Relaxed surfaces of Tl2PbBe2F8 (R-3m)

Miller indices refer to the conventional cell with roughly a = 5.6 Å, c = 22.8 Å. A slab's termination, or an adsorbate's site, needn't be the most stable one. Unless it was free, the lattice is the bulk crystal's, which may come from another functional.

A (11-20) slab (8 Be, 32 F, 4 Pb and 8 Tl atoms), relaxed in r2SCAN+rVV10 with the first 22 atoms held:
52
Lattice="7.9199 0 0 -3.7559 8.6679 0 0 0 25.1329" pbc="T T F"
Pb 0 0 11.203
Tl 4.099 1.776 11.203
F 1.051 2.294 11.203
F 6.493 2.813 11.203
Be -0.012 3.427 11.203
Be 4.176 5.241 11.203
F -2.329 5.855 11.203
F 3.113 6.374 11.203
Tl 0.065 6.892 11.203
F 0.179 4.306 12.469
F 3.985 4.362 12.469
F 5.863 0.028 12.664
F -1.699 8.64 12.664
Be 6.054 0.907 13.93
F -0.451 1.521 13.93
F 4.991 2.04 13.93
Tl 1.943 2.558 13.93
Pb -1.878 4.334 13.93
Tl 2.221 6.11 13.93
F -0.827 6.628 13.93
F 4.615 7.147 13.93
Be -1.89 7.761 13.93
F 5.99 0.178 7.167
F -1.826 8.49 7.167
Tl 1.978 2.095 8.073
Tl 2.186 6.573 8.073
Be 6.037 1.097 8.356
F -0.633 2.03 8.444
F 4.797 6.638 8.444
Be -1.873 7.57 8.356
F 4.831 2.085 8.495
F -0.667 6.583 8.495
Pb -1.878 4.334 8.735
F 6.027 0.144 9.639
F -1.863 8.524 9.639
F 4.037 4.31 9.969
F 0.127 4.358 9.969
F 2.005 0.024 15.164
F 2.159 8.644 15.164
F 0.015 4.19 15.494
F 4.149 4.478 15.494
Pb 0 0 16.398
F 1.211 2.249 16.638
F 2.953 6.418 16.638
F 6.675 2.304 16.689
F -2.511 6.364 16.689
Be 0.005 3.236 16.777
Be 4.159 5.431 16.777
Tl 4.064 2.239 17.06
Tl 0.1 6.428 17.06
F 0.052 4.156 17.966
F 4.112 4.512 17.966

A (11-20) slab (12 Be, 48 F, 6 Pb and 12 Tl atoms), relaxed in r2SCAN+rVV10 with the first 30 atoms held:
78
Lattice="7.9199 0 0 -3.7559 8.6679 0 0 0 30.587" pbc="T T F"
F 0.179 4.306 12.469
F 3.985 4.362 12.469
F 5.863 0.028 12.664
F -1.699 8.64 12.664
Be 6.054 0.907 13.93
F -0.451 1.521 13.93
F 4.991 2.04 13.93
Tl 1.943 2.558 13.93
Pb -1.878 4.334 13.93
Tl 2.221 6.11 13.93
F -0.827 6.628 13.93
F 4.615 7.147 13.93
Be -1.89 7.761 13.93
F 5.863 0.028 15.196
F -1.699 8.64 15.196
F 0.179 4.306 15.391
F 3.985 4.362 15.391
Pb 0 0 16.657
Tl 4.099 1.776 16.657
F 1.051 2.294 16.657
F 6.493 2.813 16.657
Be -0.012 3.427 16.657
Be 4.176 5.241 16.657
F -2.329 5.855 16.657
F 3.113 6.374 16.657
Tl 0.065 6.892 16.657
F 0.179 4.306 17.923
F 3.985 4.362 17.923
F 5.863 0.028 18.118
F -1.699 8.64 18.118
F 6.005 0.182 7.197
F -1.841 8.486 7.197
Tl 1.948 2.116 8.012
Tl 2.216 6.552 8.012
Be 6.042 1.078 8.404
Be -1.878 7.59 8.404
F -0.609 1.972 8.529
F 4.837 2.062 8.548
F -0.673 6.606 8.548
F 4.773 6.696 8.529
Pb -1.878 4.334 8.917
F 5.995 0.103 9.678
F -1.831 8.565 9.678
F 3.858 4.261 9.959
F 0.306 4.407 9.959
F 6.479 3 11.043
F -2.315 5.668 11.043
Tl 4.016 1.756 11.135
Tl 0.148 6.912 11.135
Pb 0 0 11.219
F 1.023 2.285 11.193
Be 0.055 3.475 11.168
Be 4.109 5.193 11.168
F 3.141 6.383 11.193
Be 5.987 0.859 19.419
F 5.019 2.049 19.394
Pb -1.878 4.334 19.368
F -0.855 6.619 19.394
Be -1.823 7.809 19.419
F -0.437 1.334 19.544
Tl 2.026 2.578 19.452
Tl 2.138 6.09 19.452
F 4.601 7.334 19.544
F 2.184 0.073 20.628
F 1.98 8.595 20.628
F 0.047 4.231 20.909
F 4.117 4.437 20.909
Pb 0 0 21.67
F 1.205 2.272 22.039
F 2.959 6.396 22.039
F 6.651 2.362 22.058
F -2.487 6.306 22.058
Be 0 3.256 22.183
Be 4.164 5.412 22.183
Tl 4.094 2.218 22.575
Tl 0.07 6.45 22.575
F 0.037 4.152 23.39
F 4.127 4.516 23.39
